Relaxed surfaces of VMg4O5 (C2/m)

Miller indices refer to the conventional cell with roughly a = 9.9 Å, b = 3.0 Å, c = 7.3 Å, beta = 119.5°. A slab's termination, or an adsorbate's site, needn't be the most stable one. Unless it was free, the lattice is the bulk crystal's, which may come from another functional.

A (101) slab (80 Mg, 100 O and 20 V atoms), relaxed in r2SCAN+rVV10:
200
Lattice="5.9066 0 0 -2.9532 29.8872 0 0 0 23.0576" pbc="T T F"
Mg 1.477 1.46 7.34
Mg 4.43 1.46 7.34
O 0 2.908 7.293
O 2.953 2.908 7.293
V 1.476 4.483 7.274
V 4.43 4.483 7.274
O 0 6.059 7.29
O 2.953 6.059 7.29
Mg 1.477 7.509 7.33
Mg 4.43 7.509 7.33
O 0 8.986 7.288
O 2.953 8.986 7.288
Mg 1.477 10.466 7.325
Mg 4.43 10.466 7.325
O 0 11.949 7.292
O 2.953 11.949 7.292
Mg 1.477 13.428 7.338
Mg 4.43 13.428 7.338
O 0 14.916 7.265
O 2.953 14.916 7.265
Mg -1.476 16.404 7.339
Mg 1.477 16.404 7.339
O 0 17.852 7.293
O 2.953 17.852 7.293
V -1.477 19.427 7.275
V 1.476 19.427 7.275
O 0 21.002 7.29
O 2.953 21.002 7.29
Mg -1.477 22.453 7.33
Mg 1.477 22.453 7.33
O 0 23.93 7.289
O 2.953 23.93 7.289
Mg -1.476 25.41 7.325
Mg 1.477 25.41 7.325
O 0 26.893 7.293
O 2.953 26.893 7.293
Mg -1.476 28.371 7.338
Mg 1.477 28.371 7.338
O 0 29.859 7.265
O 2.953 29.859 7.265
O 1.477 1.549 9.432
O 4.43 1.549 9.432
Mg 0 2.999 9.395
Mg 2.953 2.999 9.395
O 1.477 4.491 9.395
O 4.43 4.491 9.395
Mg 0 5.99 9.384
Mg 2.953 5.99 9.384
O 1.477 7.479 9.417
O 4.43 7.479 9.417
Mg 0 8.962 9.415
Mg 2.953 8.962 9.415
O 1.477 10.451 9.396
O 4.43 10.451 9.396
Mg 0 11.936 9.422
Mg 2.953 11.936 9.422
O 1.477 13.385 9.428
O 4.43 13.385 9.428
V 0 14.938 9.42
V 2.953 14.938 9.42
O -1.477 16.493 9.432
O 1.477 16.493 9.432
Mg 0 17.943 9.395
Mg 2.953 17.943 9.395
O -1.477 19.434 9.395
O 1.477 19.434 9.395
Mg 0 20.934 9.384
Mg 2.953 20.934 9.384
O -1.477 22.422 9.417
O 1.477 22.422 9.417
Mg 0 23.905 9.416
Mg 2.953 23.905 9.416
O -1.477 25.394 9.396
O 1.477 25.394 9.396
Mg 0 26.88 9.422
Mg 2.953 26.88 9.422
O -1.476 28.328 9.428
O 1.477 28.328 9.428
V 0 29.881 9.42
V 2.953 29.881 9.42
Mg 1.477 1.505 11.531
Mg 4.43 1.505 11.531
O 0 2.99 11.529
O 2.953 2.99 11.529
Mg 1.477 4.475 11.527
Mg 4.43 4.475 11.527
O 0 5.961 11.486
O 2.953 5.961 11.486
Mg 1.477 7.456 11.519
Mg 4.43 7.456 11.519
O 0 8.905 11.523
O 2.953 8.905 11.523
V 1.476 10.462 11.529
V 4.43 10.462 11.529
O 0 12.019 11.535
O 2.953 12.019 11.535
Mg 1.477 13.468 11.538
Mg 4.43 13.468 11.538
Mg -1.477 16.449 11.531
Mg 1.477 16.449 11.531
O 0 17.934 11.529
O 2.953 17.934 11.529
Mg -1.477 19.419 11.527
Mg 1.477 19.419 11.527
O 0 20.905 11.486
O 2.953 20.905 11.486
Mg -1.477 22.399 11.519
Mg 1.477 22.399 11.519
O 0 23.849 11.523
O 2.953 23.849 11.523
V -1.477 25.406 11.529
V 1.477 25.406 11.529
O 0 26.963 11.535
O 2.953 26.963 11.535
Mg -1.477 28.412 11.538
Mg 1.477 28.412 11.538
O 0 0.019 11.572
O 2.953 0.019 11.572
O 0 14.963 11.572
O 2.953 14.963 11.572
O 1.476 4.431 13.625
O 4.43 4.431 13.625
V 0 5.986 13.638
V 2.953 5.986 13.638
O 1.476 7.539 13.629
O 4.43 7.539 13.629
Mg 0 8.988 13.636
Mg 2.953 8.988 13.636
Mg 0 11.962 13.642
Mg 2.953 11.962 13.642
O 1.477 13.445 13.64
O 4.43 13.445 13.64
O -1.477 19.375 13.625
O 1.477 19.375 13.625
V 0 20.93 13.638
V 2.953 20.93 13.638
O -1.477 22.483 13.629
O 1.477 22.483 13.629
Mg 0 23.932 13.636
Mg 2.953 23.932 13.636
Mg 0 26.906 13.642
Mg 2.953 26.906 13.642
O -1.477 28.389 13.64
O 1.477 28.389 13.64
O 1.477 1.49 13.663
O 4.43 1.49 13.663
Mg 0 2.981 13.662
Mg 2.953 2.981 13.662
O 1.477 10.473 13.661
O 4.43 10.473 13.661
Mg 0 14.934 13.673
Mg 2.953 14.934 13.673
O -1.477 16.433 13.663
O 1.477 16.433 13.663
Mg 0 17.925 13.662
Mg 2.953 17.925 13.662
O -1.477 25.417 13.662
O 1.477 25.417 13.662
Mg 0 29.877 13.673
Mg 2.953 29.877 13.673
Mg 1.476 4.52 15.718
Mg 4.43 4.52 15.718
Mg 1.476 7.496 15.72
Mg 4.43 7.496 15.72
Mg 1.476 10.458 15.732
Mg 4.43 10.458 15.732
Mg 1.477 13.415 15.727
Mg 4.43 13.415 15.727
Mg -1.477 19.464 15.718
Mg 1.476 19.464 15.718
Mg -1.477 22.44 15.72
Mg 1.476 22.44 15.72
Mg -1.477 25.402 15.732
Mg 1.476 25.402 15.732
Mg -1.477 28.358 15.728
Mg 1.477 28.358 15.728
V 1.477 1.497 15.783
V 4.43 1.497 15.783
O 0 3.073 15.764
O 2.953 3.073 15.764
O 0 6.008 15.793
O 2.953 6.008 15.793
O 0 8.975 15.765
O 2.953 8.975 15.765
O 0 11.938 15.769
O 2.953 11.938 15.769
O 0 14.865 15.768
O 2.953 14.865 15.768
V -1.476 16.441 15.783
V 1.477 16.441 15.783
O 0 18.016 15.764
O 2.953 18.016 15.764
O 0 20.952 15.793
O 2.953 20.952 15.793
O 0 23.918 15.765
O 2.953 23.918 15.765
O 0 26.881 15.769
O 2.953 26.881 15.769
O 0 29.809 15.768
O 2.954 29.809 15.768

A (31-2) slab (80 Mg, 100 O and 20 V atoms), relaxed in r2SCAN+rVV10:
200
Lattice="6.6719 0 0 0.0617 26.5818 0 0 0 23.0529" pbc="T T F"
O 5.34 4.017 7.23
O 5.355 10.662 7.23
O 5.371 17.308 7.23
O 5.386 23.953 7.23
O 3.976 1.304 7.307
O 1.379 2.648 7.321
Mg 3.351 3.306 7.339
Mg 0.7 4.625 7.344
O 2.692 5.291 7.302
Mg 4.695 5.975 7.322
O 0.042 6.591 7.324
O 3.991 7.949 7.307
O 1.395 9.293 7.32
Mg 3.366 9.951 7.339
Mg 0.715 11.271 7.345
O 2.707 11.936 7.302
Mg 4.71 12.621 7.322
O 0.057 13.237 7.324
O 4.007 14.595 7.307
O 1.41 15.939 7.321
Mg 3.382 16.597 7.339
Mg 0.73 17.916 7.344
O 2.723 18.581 7.302
Mg 4.726 19.266 7.322
O 0.073 19.882 7.324
O 4.022 21.24 7.307
O 1.426 22.584 7.32
Mg 3.397 23.242 7.339
Mg 0.746 24.562 7.345
O 2.738 25.227 7.302
Mg 4.741 25.912 7.322
O 0.088 26.527 7.324
Mg 2 0.634 7.352
V 6.006 2.009 7.355
Mg 2.015 7.279 7.352
V 6.022 8.655 7.356
Mg 2.031 13.925 7.352
V 6.037 15.3 7.355
Mg 2.046 20.57 7.352
V 6.053 21.946 7.356
O 2.02 0.616 9.433
Mg 4.015 1.29 9.409
Mg 1.359 2.606 9.426
O 3.339 3.275 9.425
V 5.368 3.935 9.402
O 0.723 4.607 9.433
Mg 2.706 5.277 9.414
O 4.689 5.971 9.384
Mg 0.038 6.582 9.421
O 2.035 7.262 9.433
Mg 4.03 7.935 9.409
Mg 1.375 9.252 9.426
O 3.355 9.92 9.425
V 5.383 10.581 9.403
O 0.739 11.252 9.433
Mg 2.721 11.922 9.414
O 4.705 12.616 9.384
Mg 0.053 13.228 9.421
O 2.051 13.907 9.433
Mg 4.046 14.581 9.409
Mg 1.39 15.897 9.426
O 3.37 16.566 9.425
V 5.399 17.226 9.402
O 0.754 17.898 9.433
Mg 2.737 18.567 9.414
O 4.72 19.262 9.384
Mg 0.069 19.873 9.421
O 2.066 20.553 9.433
Mg 4.061 21.226 9.409
Mg 1.406 22.543 9.426
O 3.385 23.211 9.425
V 5.414 23.872 9.403
O 0.769 24.543 9.433
Mg 2.752 25.213 9.414
O 4.736 25.907 9.384
Mg 0.084 26.519 9.421
O 6.044 1.9 9.454
O 6.059 8.545 9.454
O 6.074 15.19 9.454
O 6.09 21.836 9.454
Mg 2.034 0.6 11.523
O 4.018 1.301 11.492
Mg 6.038 1.91 11.537
O 1.367 2.588 11.526
Mg 3.368 3.266 11.516
Mg 0.701 4.576 11.53
O 2.682 5.243 11.522
V 4.711 5.91 11.526
O 0.068 6.578 11.531
Mg 2.049 7.245 11.523
O 4.034 7.946 11.492
Mg 6.054 8.555 11.537
O 1.383 9.233 11.526
Mg 3.383 9.912 11.516
Mg 0.716 11.221 11.53
O 2.697 11.888 11.522
V 4.726 12.556 11.527
O 0.084 13.224 11.531
Mg 2.065 13.891 11.523
O 4.049 14.592 11.492
Mg 6.069 15.2 11.537
O 1.398 15.879 11.526
Mg 3.399 16.557 11.516
Mg 0.732 17.867 11.53
O 2.713 18.534 11.522
V 4.742 19.201 11.526
O 0.099 19.869 11.531
Mg 2.08 20.536 11.523
O 4.065 21.237 11.492
Mg 6.085 21.846 11.537
O 1.414 22.524 11.526
Mg 3.414 23.202 11.516
Mg 0.747 24.512 11.53
O 2.728 25.179 11.522
V 4.757 25.847 11.527
O 0.114 26.515 11.531
O 5.388 3.875 11.561
O 5.403 10.52 11.561
O 5.419 17.166 11.561
O 5.434 23.811 11.561
O 2.011 0.569 13.62
O 6.067 1.901 13.628
Mg 1.375 2.569 13.627
O 3.363 3.276 13.599
Mg 5.392 3.886 13.644
O 0.715 4.559 13.62
Mg 2.712 5.239 13.632
Mg 0.044 6.544 13.639
O 2.027 7.214 13.62
O 6.083 8.546 13.628
Mg 1.391 9.215 13.627
O 3.378 9.922 13.599
Mg 5.407 10.531 13.644
O 0.73 11.205 13.62
Mg 2.728 11.884 13.632
Mg 0.059 13.19 13.639
O 2.042 13.86 13.62
O 6.098 15.192 13.628
Mg 1.406 15.86 13.627
O 3.394 16.567 13.599
Mg 5.423 17.177 13.644
O 0.746 17.85 13.62
Mg 2.743 18.53 13.632
Mg 0.075 19.835 13.639
O 2.058 20.505 13.62
O 6.114 21.837 13.628
Mg 1.422 22.506 13.627
O 3.409 23.213 13.599
Mg 5.438 23.822 13.644
O 0.761 24.496 13.62
Mg 2.758 25.175 13.632
Mg 0.09 26.481 13.639
V 4.038 1.24 13.651
O 4.733 5.85 13.669
V 4.054 7.885 13.65
O 4.748 12.496 13.668
V 4.069 14.531 13.651
O 4.763 19.141 13.669
V 4.085 21.176 13.65
O 4.779 25.787 13.668
Mg 2.035 0.55 15.708
Mg 6.055 1.87 15.714
O 1.355 2.528 15.732
V 3.4 3.166 15.698
O 5.431 3.872 15.746
Mg 0.735 4.542 15.701
O 2.708 5.23 15.729
Mg 4.727 5.846 15.731
Mg 2.05 7.196 15.708
Mg 6.071 8.515 15.714
O 1.371 9.173 15.732
V 3.415 9.812 15.697
O 5.446 10.518 15.746
Mg 0.75 11.187 15.701
O 2.723 11.875 15.729
Mg 4.743 12.491 15.731
Mg 2.066 13.841 15.708
Mg 6.086 15.161 15.714
O 1.386 15.818 15.732
V 3.431 16.457 15.698
O 5.462 17.163 15.746
Mg 0.765 17.833 15.701
O 2.739 18.521 15.729
Mg 4.758 19.136 15.731
Mg 2.081 20.487 15.708
Mg 6.102 21.806 15.714
O 1.401 22.464 15.732
V 3.446 23.102 15.697
O 5.477 23.808 15.746
Mg 0.781 24.478 15.701
O 2.754 25.166 15.729
Mg 4.773 25.782 15.731
O 4.066 1.159 15.823
O 0.058 6.531 15.751
O 4.082 7.804 15.823
O 0.073 13.176 15.751
O 4.097 14.45 15.823
O 0.089 19.821 15.751
O 4.113 21.095 15.823
O 0.104 26.467 15.751

A (101) slab (128 Mg, 160 O and 32 V atoms), relaxed in r2SCAN+rVV10 with the first 80 atoms held:
320
Lattice="5.9066 0 0 -2.9532 29.8872 0 0 0 29.389" pbc="T T F"
O 1.477 1.487 13.611
O 4.43 1.487 13.611
Mg 0 2.974 13.64
Mg 2.953 2.974 13.64
O 1.476 4.422 13.637
O 4.43 4.422 13.637
V 0 5.981 13.639
V 2.953 5.981 13.639
O 1.476 7.539 13.641
O 4.43 7.539 13.641
Mg 0 8.987 13.639
Mg 2.953 8.987 13.639
Mg 0 11.967 13.633
Mg 2.953 11.967 13.633
O 1.477 13.452 13.639
O 4.43 13.452 13.639
Mg 0 14.938 13.646
Mg 2.953 14.938 13.646
O -1.477 16.43 13.611
O 1.477 16.43 13.611
Mg 0 17.917 13.64
Mg 2.953 17.917 13.64
O -1.477 19.366 13.637
O 1.477 19.366 13.637
V 0 20.924 13.639
V 2.953 20.924 13.639
O -1.477 22.482 13.641
O 1.477 22.482 13.641
Mg 0 23.931 13.639
Mg 2.953 23.931 13.639
Mg 0 26.911 13.633
Mg 2.953 26.911 13.633
O -1.477 28.396 13.639
O 1.477 28.396 13.639
Mg 0 29.881 13.646
Mg 2.953 29.881 13.646
O 1.477 10.474 13.667
O 4.43 10.474 13.667
O -1.477 25.418 13.667
O 1.477 25.418 13.667
V 1.476 1.499 15.75
V 4.43 1.499 15.75
Mg 1.477 4.506 15.749
Mg 4.43 4.506 15.749
Mg 1.477 7.485 15.743
Mg 4.43 7.485 15.743
O 0 8.971 15.75
O 2.953 8.971 15.75
O 0 11.949 15.722
O 2.953 11.949 15.722
O 0 14.884 15.748
O 2.953 14.884 15.748
V -1.477 16.443 15.75
V 1.477 16.443 15.75
Mg -1.477 19.449 15.749
Mg 1.477 19.449 15.749
Mg -1.477 22.429 15.743
Mg 1.477 22.429 15.743
O 0 23.914 15.75
O 2.953 23.914 15.75
O 0 26.892 15.722
O 2.953 26.892 15.722
O 0 29.828 15.748
O 2.953 29.828 15.748
O 0 3.057 15.752
O 2.953 3.057 15.752
O 0 5.993 15.778
O 2.953 5.993 15.778
Mg 1.476 10.456 15.756
Mg 4.43 10.456 15.756
Mg 1.477 13.436 15.75
Mg 4.43 13.436 15.75
O 0 18.001 15.752
O 2.953 18.001 15.752
O 0 20.936 15.778
O 2.953 20.936 15.778
Mg -1.477 25.4 15.756
Mg 1.476 25.4 15.756
Mg -1.477 28.379 15.75
Mg 1.477 28.379 15.75
Mg 1.477 1.463 7.329
Mg 4.43 1.463 7.329
O 0 2.91 7.285
O 2.953 2.91 7.285
V 1.476 4.485 7.268
V 4.43 4.485 7.268
O 0 6.061 7.29
O 2.953 6.061 7.29
Mg 1.477 7.508 7.332
Mg 4.43 7.508 7.332
O 0 8.986 7.291
O 2.953 8.986 7.291
Mg 1.477 10.464 7.324
Mg 4.43 10.464 7.324
O 0 11.947 7.289
O 2.953 11.947 7.289
Mg 1.477 13.426 7.33
Mg 4.43 13.426 7.33
O 0 14.915 7.252
O 2.953 14.915 7.252
Mg -1.476 16.406 7.329
Mg 1.477 16.406 7.329
O 0 17.854 7.285
O 2.953 17.854 7.285
V -1.477 19.429 7.269
V 1.476 19.429 7.269
O 0 21.004 7.29
O 2.953 21.004 7.29
Mg -1.477 22.451 7.332
Mg 1.477 22.451 7.332
O 0 23.929 7.291
O 2.953 23.929 7.291
Mg -1.476 25.407 7.324
Mg 1.477 25.407 7.324
O 0 26.89 7.289
O 2.953 26.89 7.289
Mg -1.476 28.37 7.33
Mg 1.477 28.37 7.33
O 0 29.859 7.252
O 2.953 29.859 7.252
O 1.477 1.549 9.421
O 4.43 1.549 9.421
Mg 0 3.002 9.388
Mg 2.953 3.002 9.388
O 1.477 4.494 9.39
O 4.43 4.494 9.39
Mg 0 5.991 9.385
Mg 2.953 5.991 9.385
O 1.477 7.478 9.422
O 4.43 7.478 9.422
Mg 0 8.961 9.418
Mg 2.953 8.961 9.418
O 1.477 10.45 9.398
O 4.43 10.45 9.398
Mg 0 11.935 9.418
Mg 2.953 11.935 9.418
O 1.477 13.383 9.42
O 4.43 13.383 9.42
V 0 14.937 9.406
V 2.953 14.937 9.406
O -1.477 16.493 9.421
O 1.477 16.493 9.421
Mg 0 17.945 9.388
Mg 2.953 17.945 9.388
O -1.477 19.438 9.39
O 1.477 19.438 9.39
Mg 0 20.935 9.385
Mg 2.953 20.935 9.385
O -1.477 22.422 9.422
O 1.477 22.422 9.422
Mg 0 23.905 9.418
Mg 2.953 23.905 9.418
O -1.477 25.393 9.398
O 1.477 25.393 9.398
Mg 0 26.879 9.418
Mg 2.953 26.879 9.418
O -1.476 28.327 9.42
O 1.477 28.327 9.42
V 0 29.881 9.406
V 2.953 29.881 9.406
Mg 1.477 1.504 11.514
Mg 4.43 1.504 11.514
O 0 2.996 11.514
O 2.953 2.996 11.514
Mg 1.477 4.476 11.522
Mg 4.43 4.476 11.522
O 0 5.961 11.49
O 2.953 5.961 11.49
Mg 1.477 7.455 11.524
Mg 4.43 7.455 11.524
O 0 8.904 11.527
O 2.953 8.904 11.527
V 1.476 10.461 11.532
V 4.43 10.461 11.532
O 0 12.018 11.532
O 2.953 12.018 11.532
Mg 1.477 13.469 11.527
Mg 4.43 13.469 11.527
Mg -1.477 16.448 11.514
Mg 1.477 16.448 11.514
O 0 17.94 11.514
O 2.953 17.94 11.514
Mg -1.477 19.419 11.522
Mg 1.477 19.419 11.522
O 0 20.905 11.49
O 2.953 20.905 11.49
Mg -1.477 22.399 11.524
Mg 1.477 22.399 11.524
O 0 23.848 11.527
O 2.953 23.848 11.527
V -1.477 25.404 11.532
V 1.477 25.404 11.532
O 0 26.962 11.532
O 2.953 26.962 11.532
Mg -1.477 28.412 11.527
Mg 1.477 28.412 11.527
O 0 0.013 11.552
O 2.953 0.013 11.552
O 0 14.956 11.552
O 2.953 14.956 11.552
O 1.476 7.467 17.837
O 4.43 7.467 17.837
O -1.477 22.41 17.837
O 1.477 22.41 17.837
Mg 0 0.024 17.865
Mg 2.953 0.024 17.865
O 1.477 1.518 17.899
O 4.43 1.518 17.899
Mg 0 3.004 17.867
Mg 2.953 3.004 17.867
O 1.476 4.483 17.875
O 4.43 4.483 17.875
Mg 0 5.975 17.875
Mg 2.953 5.975 17.875
Mg 0 8.954 17.862
Mg 2.953 8.954 17.862
O 1.477 10.405 17.857
O 4.43 10.405 17.857
V 0 11.962 17.857
V 2.953 11.962 17.857
O 1.477 13.519 17.862
O 4.43 13.519 17.862
Mg 0 14.968 17.865
Mg 2.953 14.968 17.865
O -1.477 16.462 17.899
O 1.476 16.462 17.899
Mg 0 17.947 17.867
Mg 2.953 17.947 17.867
O -1.477 19.427 17.875
O 1.477 19.427 17.875
Mg 0 20.919 17.875
Mg 2.953 20.919 17.875
Mg 0 23.898 17.862
Mg 2.953 23.898 17.862
O -1.477 25.348 17.857
O 1.476 25.348 17.857
V 0 26.906 17.857
V 2.953 26.906 17.857
O -1.477 28.462 17.862
O 1.476 28.462 17.862
O 0 0.001 19.967
O 2.953 0.001 19.967
Mg 1.477 1.488 20.004
Mg 4.43 1.488 20.004
O 0 2.985 19.999
O 2.953 2.985 19.999
Mg 1.476 4.478 20.001
Mg 4.43 4.478 20.001
O 0 5.93 19.968
O 2.953 5.93 19.968
V 1.477 7.486 19.983
V 4.43 7.486 19.983
O 0 9.04 19.969
O 2.953 9.04 19.969
Mg 1.476 10.488 19.971
Mg 4.43 10.488 19.971
O 0 11.973 19.991
O 2.953 11.973 19.991
Mg 1.477 13.461 19.971
Mg 4.43 13.461 19.971
O 0 14.945 19.967
O 2.953 14.945 19.967
Mg -1.477 16.432 20.004
Mg 1.477 16.432 20.004
O 0 17.929 19.999
O 2.953 17.929 19.999
Mg -1.477 19.421 20.001
Mg 1.477 19.421 20.001
O 0 20.874 19.969
O 2.953 20.874 19.969
V -1.477 22.43 19.983
V 1.476 22.43 19.983
O 0 23.984 19.969
O 2.953 23.984 19.969
Mg -1.477 25.432 19.971
Mg 1.477 25.432 19.971
O 0 26.917 19.991
O 2.953 26.917 19.991
Mg -1.477 28.405 19.971
Mg 1.477 28.405 19.971
O 1.477 1.419 22.099
O 4.43 1.419 22.099
V 0 2.994 22.121
V 2.953 2.994 22.121
O 1.477 4.57 22.104
O 4.43 4.57 22.104
Mg 0 6.017 22.06
Mg 2.953 6.017 22.06
O 1.476 7.508 22.137
O 4.43 7.508 22.137
Mg 0 8.997 22.059
Mg 2.953 8.997 22.059
O 1.477 10.476 22.1
O 4.43 10.476 22.1
Mg 0 11.959 22.065
Mg 2.953 11.959 22.065
O 1.477 13.437 22.098
O 4.43 13.437 22.098
Mg 0 14.915 22.057
Mg 2.953 14.915 22.057
O -1.477 16.362 22.099
O 1.477 16.362 22.099
V 0 17.938 22.12
V 2.954 17.938 22.12
O -1.477 19.513 22.104
O 1.476 19.513 22.104
Mg 0 20.96 22.06
Mg 2.953 20.96 22.06
O -1.477 22.452 22.137
O 1.477 22.452 22.137
Mg 0 23.941 22.059
Mg 2.953 23.941 22.059
O -1.477 25.42 22.1
O 1.477 25.42 22.1
Mg 0 26.903 22.065
Mg 2.953 26.903 22.065
O -1.477 28.381 22.098
O 1.477 28.381 22.098
Mg 0 29.859 22.057
Mg 2.953 29.859 22.057
